Relaxed point defects in Cd3Hg2TeS4 (I-4m2)

Each is one defect in a periodic cell, named by the atoms that it adds and removes. Nearby atoms may have rearranged, and its site needn't be the most stable one. Unless it was free, the lattice is the bulk crystal's, which may come from another functional.

One Cd vacancy (Cd26Hg18S36Te9, net moment 0.4 μB), relaxed in r2SCAN+rVV10:
89
Lattice="12.7858 0 0 0 12.7858 0 -19.1787 -19.1787 14.8164" pbc="T T T"
Cd 0 0 0.02
Cd 4.261 0 0.016
Cd 8.525 0 0.016
Cd 0 4.272 0.013
Cd 0 8.513 0.013
Cd 4.281 4.373 0.107
Cd 8.504 4.373 0.107
Cd 4.281 8.412 0.107
Cd 8.504 8.412 0.107
S 0 2.132 1.413
S 4.265 2.135 1.387
S 8.521 2.135 1.387
S 0 6.393 1.417
S 0 10.654 1.413
S 4.265 10.651 1.387
S 8.521 10.651 1.387
S 4.379 6.393 1.547
S 8.407 6.393 1.547
Cd -2.195 6.393 2.701
Cd 2.195 6.393 2.701
Cd 6.393 -2.163 2.806
Cd -2.149 -2.148 2.781
Cd 2.149 -2.148 2.781
Cd -2.149 2.148 2.781
Cd 2.149 2.148 2.781
Cd 6.393 2.163 2.806
S 6.393 -4.401 3.972
S 6.393 4.401 3.972
S -2.135 -4.271 4.197
S 2.135 -4.271 4.197
S -2.149 0 4.189
S 2.149 0 4.189
S 6.393 0 4.193
S -2.135 4.271 4.197
S 2.135 4.271 4.197
Hg -4.414 -4.29 5.434
Hg 4.414 -4.29 5.434
Hg -4.414 4.29 5.434
Hg 4.414 4.29 5.434
Hg 0 -4.273 5.572
Hg 0 0 5.57
Hg 0 4.273 5.572
Hg -4.282 0 5.655
Hg 4.282 0 5.655
Te -8.544 -6.393 7.359
Te -4.242 -6.393 7.359
Te 0 -6.393 7.424
Te -8.532 -2.203 7.381
Te -4.254 -2.203 7.381
Te 0 -2.131 7.41
Te 0 2.131 7.41
Te -8.532 2.203 7.381
Te -4.254 2.203 7.381
Hg -10.648 -10.664 9.222
Hg -6.393 -10.666 9.191
Hg -2.138 -10.664 9.222
Hg -10.632 -6.393 9.229
Hg -6.393 -6.393 9.158
Hg -2.154 -6.393 9.229
Hg -10.648 -2.122 9.222
Hg -6.393 -2.12 9.191
Hg -2.138 -2.122 9.222
S -6.393 -12.786 10.635
S -10.653 -8.526 10.646
S -6.393 -8.519 10.623
S -2.133 -8.526 10.646
S -10.653 -4.26 10.646
S -6.393 -4.267 10.623
S -2.133 -4.26 10.646
S -10.647 -12.786 10.652
S -2.139 -12.786 10.652
Cd -12.786 -12.786 12.087
Cd -8.515 -12.786 12.084
Cd -4.271 -12.786 12.084
Cd -12.786 -8.542 12.075
Cd -8.514 -8.537 12.06
Cd -4.272 -8.537 12.06
Cd -12.786 -4.243 12.075
Cd -8.514 -4.249 12.06
Cd -4.272 -4.249 12.06
S -12.786 -14.916 13.448
S -12.786 -10.656 13.448
S -17.053 -6.393 13.423
S -12.786 -6.393 13.422
S -8.518 -6.393 13.423
S -17.031 -14.919 13.451
S -8.541 -14.919 13.451
S -17.031 -10.653 13.451
S -8.541 -10.653 13.451
